Relaxed surfaces of Pd7B4 (P21/c)

Miller indices refer to the conventional cell with roughly a = 22.4 Å, b = 5.4 Å, c = 5.5 Å, beta = 125.4°. A slab's termination, or an adsorbate's site, needn't be the most stable one. Unless it was free, the lattice is the bulk crystal's, which may come from another functional.

A (100) slab with CO added as an adsorbate (32 B, 1 C, 1 O and 56 Pd atoms), relaxed in r2SCAN with the first 44 atoms held:
90
Lattice="5.4323 5.5209 0 -5.4323 5.5209 0 0 0 31.1247" pbc="T T F"
Pd 0.917 3.441 6.064
Pd -3.633 6.201 6.064
Pd 1.799 6.201 6.064
Pd 0.917 8.962 6.064
B -0.035 1.57 6.33
B -2.681 4.33 6.33
B 2.751 4.33 6.33
B -0.035 7.091 6.33
Pd -1.74 2.6 7.025
Pd -0.976 5.36 7.025
Pd 4.456 5.36 7.025
Pd -1.74 8.12 7.025
B -0.019 3.641 7.915
B -2.697 6.401 7.915
B 2.735 6.401 7.915
B -0.019 9.161 7.915
Pd 0.874 1.763 8.538
Pd -3.59 4.524 8.538
Pd 1.843 4.524 8.538
Pd 0.874 7.284 8.538
Pd -0.883 3.586 9.789
Pd -1.833 6.346 9.789
Pd 3.599 6.346 9.789
Pd -0.883 9.107 9.789
B 0.01 1.793 10.478
B -2.726 4.553 10.478
B 2.706 4.553 10.478
B 0.01 7.314 10.478
Pd 1.856 2.727 11.105
Pd -4.572 5.488 11.105
Pd 0.86 5.488 11.105
Pd 1.856 8.248 11.105
Pd -0.872 1.782 12.381
Pd -1.845 4.543 12.381
Pd 3.588 4.543 12.381
Pd -0.872 7.303 12.381
B 0.002 5.494 13.032
B -2.718 8.255 13.032
B 2.714 8.255 13.032
B 0.002 11.015 13.032
Pd 0.87 3.682 13.677
Pd -3.586 6.442 13.677
Pd 1.846 6.442 13.677
Pd 0.87 9.203 13.677
Pd -1.851 2.749 14.948
Pd -0.88 5.509 14.94
Pd 4.554 5.502 14.946
Pd -1.856 8.268 14.95
B -0.009 3.704 15.592
B -2.729 6.458 15.591
B 2.717 6.458 15.595
B -0.011 9.207 15.59
Pd 0.845 1.881 16.227
Pd -3.599 4.644 16.236
Pd 1.835 4.647 16.242
Pd 0.865 7.4 16.247
Pd -0.864 3.715 17.522
Pd -1.853 6.458 17.506
Pd 3.571 6.47 17.522
Pd -0.87 9.222 17.518
B -0.012 1.889 18.138
B -2.723 4.638 18.136
B 2.719 4.644 18.143
B -0.015 7.396 18.152
Pd 1.845 2.836 18.795
Pd -4.561 5.605 18.813
Pd 0.874 5.598 18.849
Pd 1.831 8.36 18.828
Pd -0.846 1.939 20.065
Pd -1.884 4.7 20.082
Pd 3.563 4.66 20.093
Pd -0.905 7.425 20.079
B -0.004 0.055 20.686
B -2.709 2.773 20.691
B 2.625 2.759 20.692
B -0.001 5.55 20.716
Pd 0.963 9.362 21.542
Pd 0.978 3.858 21.644
Pd -3.764 6.612 21.65
Pd 1.708 6.625 21.596
B 2.676 4.904 22.245
B -2.785 4.892 22.267
B 0.003 7.66 22.268
Pd -1.82 3.057 22.548
Pd -0.95 5.787 22.548
Pd 4.483 5.847 22.493
Pd -1.841 8.538 22.527
B 0.167 2.236 22.854
C 0.346 2.253 24.323
O 0.454 2.233 25.469

A (100) slab with CO added as an adsorbate (32 B, 1 C, 1 O and 56 Pd atoms), relaxed in r2SCAN with the first 44 atoms held:
90
Lattice="5.4323 5.5209 0 -5.4323 5.5209 0 0 0 31.1247" pbc="T T F"
Pd 0.917 3.441 6.064
Pd -3.633 6.201 6.064
Pd 1.799 6.201 6.064
Pd 0.917 8.962 6.064
B -0.035 1.57 6.33
B -2.681 4.33 6.33
B 2.751 4.33 6.33
B -0.035 7.091 6.33
Pd -1.74 2.6 7.025
Pd -0.976 5.36 7.025
Pd 4.456 5.36 7.025
Pd -1.74 8.12 7.025
B -0.019 3.641 7.915
B -2.697 6.401 7.915
B 2.735 6.401 7.915
B -0.019 9.161 7.915
Pd 0.874 1.763 8.538
Pd -3.59 4.524 8.538
Pd 1.843 4.524 8.538
Pd 0.874 7.284 8.538
Pd -0.883 3.586 9.789
Pd -1.833 6.346 9.789
Pd 3.599 6.346 9.789
Pd -0.883 9.107 9.789
B 0.01 1.793 10.478
B -2.726 4.553 10.478
B 2.706 4.553 10.478
B 0.01 7.314 10.478
Pd 1.856 2.727 11.105
Pd -4.572 5.488 11.105
Pd 0.86 5.488 11.105
Pd 1.856 8.248 11.105
Pd -0.872 1.782 12.381
Pd -1.845 4.543 12.381
Pd 3.588 4.543 12.381
Pd -0.872 7.303 12.381
B 0.002 5.494 13.032
B -2.718 8.255 13.032
B 2.714 8.255 13.032
B 0.002 11.015 13.032
Pd 0.87 3.682 13.677
Pd -3.586 6.442 13.677
Pd 1.846 6.442 13.677
Pd 0.87 9.203 13.677
Pd -1.846 2.747 14.947
Pd -0.869 5.504 14.945
Pd 4.562 5.509 14.948
Pd -1.848 8.267 14.949
B 0.004 3.696 15.592
B -2.715 6.447 15.587
B 2.716 6.456 15.595
B -0.011 9.213 15.592
Pd 0.88 1.888 16.242
Pd -3.606 4.647 16.245
Pd 1.858 4.641 16.243
Pd 0.866 7.402 16.233
Pd -0.865 3.69 17.511
Pd -1.854 6.457 17.508
Pd 3.588 6.453 17.52
Pd -0.856 9.228 17.531
B 0.009 1.874 18.143
B -2.713 4.633 18.137
B -0.012 7.39 18.138
B 2.734 4.639 18.164
Pd 1.863 2.842 18.843
Pd 0.872 5.584 18.796
Pd 1.827 8.355 18.814
Pd -4.544 5.61 18.853
Pd -0.9 1.889 20.074
Pd -1.846 4.645 20.066
Pd 3.626 4.681 20.136
Pd -0.862 7.404 20.082
B 0.015 5.502 20.673
B -2.708 8.282 20.722
B 2.674 8.294 20.695
B 0.037 0.05 20.751
Pd 1.728 6.537 21.529
Pd 0.951 3.757 21.55
Pd -3.64 6.533 21.59
Pd 0.979 9.318 21.591
B 0.021 1.977 22.13
B 2.677 4.753 22.16
B -2.715 4.779 22.269
B 0.048 7.564 22.276
Pd -1.788 2.905 22.539
Pd -0.889 5.68 22.543
Pd -1.794 8.421 22.585
Pd 4.483 5.663 22.705
C 4.26 5.688 24.648
O 4.153 5.702 25.779

A (100) slab (32 B and 56 Pd atoms), relaxed in r2SCAN with the first 44 atoms held:
88
Lattice="5.4323 5.5209 0 -5.4323 5.5209 0 0 0 31.1247" pbc="T T F"
Pd 0.917 3.441 6.064
Pd -3.633 6.201 6.064
Pd 1.799 6.201 6.064
Pd 0.917 8.962 6.064
B -0.035 1.57 6.33
B -2.681 4.33 6.33
B 2.751 4.33 6.33
B -0.035 7.091 6.33
Pd -1.74 2.6 7.025
Pd -0.976 5.36 7.025
Pd 4.456 5.36 7.025
Pd -1.74 8.12 7.025
B -0.019 3.641 7.915
B -2.697 6.401 7.915
B 2.735 6.401 7.915
B -0.019 9.161 7.915
Pd 0.874 1.763 8.538
Pd -3.59 4.524 8.538
Pd 1.843 4.524 8.538
Pd 0.874 7.284 8.538
Pd -0.883 3.586 9.789
Pd -1.833 6.346 9.789
Pd 3.599 6.346 9.789
Pd -0.883 9.107 9.789
B 0.01 1.793 10.478
B -2.726 4.553 10.478
B 2.706 4.553 10.478
B 0.01 7.314 10.478
Pd 1.856 2.727 11.105
Pd -4.572 5.488 11.105
Pd 0.86 5.488 11.105
Pd 1.856 8.248 11.105
Pd -0.872 1.782 12.381
Pd -1.845 4.543 12.381
Pd 3.588 4.543 12.381
Pd -0.872 7.303 12.381
B 0.002 5.494 13.032
B -2.718 8.255 13.032
B 2.714 8.255 13.032
B 0.002 11.015 13.032
Pd 0.87 3.682 13.677
Pd -3.586 6.442 13.677
Pd 1.846 6.442 13.677
Pd 0.87 9.203 13.677
Pd -1.846 2.746 14.947
Pd -0.872 5.506 14.946
Pd 4.559 5.507 14.946
Pd -1.845 8.267 14.947
B -0.003 3.693 15.592
B -2.716 6.454 15.592
B 2.716 6.455 15.592
B -0.003 9.216 15.592
Pd 0.869 1.882 16.24
Pd -3.588 4.643 16.24
Pd 1.844 4.643 16.241
Pd 0.868 7.404 16.241
Pd -0.862 3.701 17.517
Pd -1.857 6.461 17.517
Pd 3.574 6.462 17.518
Pd -0.864 9.223 17.517
B -0.012 1.874 18.144
B -2.71 4.636 18.145
B 2.721 4.636 18.145
B -0.011 7.398 18.145
Pd 1.83 2.841 18.83
Pd -4.554 5.601 18.83
Pd 0.877 5.602 18.832
Pd 1.833 8.362 18.831
Pd -0.877 1.905 20.084
Pd -1.846 4.666 20.083
Pd 3.584 4.665 20.084
Pd -0.878 7.426 20.082
B 0.015 0.023 20.705
B -2.738 2.786 20.706
B 2.691 2.785 20.706
B 0.016 5.55 20.708
Pd 0.975 3.83 21.595
Pd -3.7 6.589 21.597
Pd 1.734 6.59 21.601
Pd 0.974 9.349 21.597
B 0.028 2.101 22.289
B -2.756 4.859 22.292
B 2.679 4.861 22.291
B 0.028 7.62 22.292
Pd -1.805 2.987 22.554
Pd -0.922 5.746 22.555
Pd 4.513 5.747 22.554
Pd -1.804 8.508 22.554
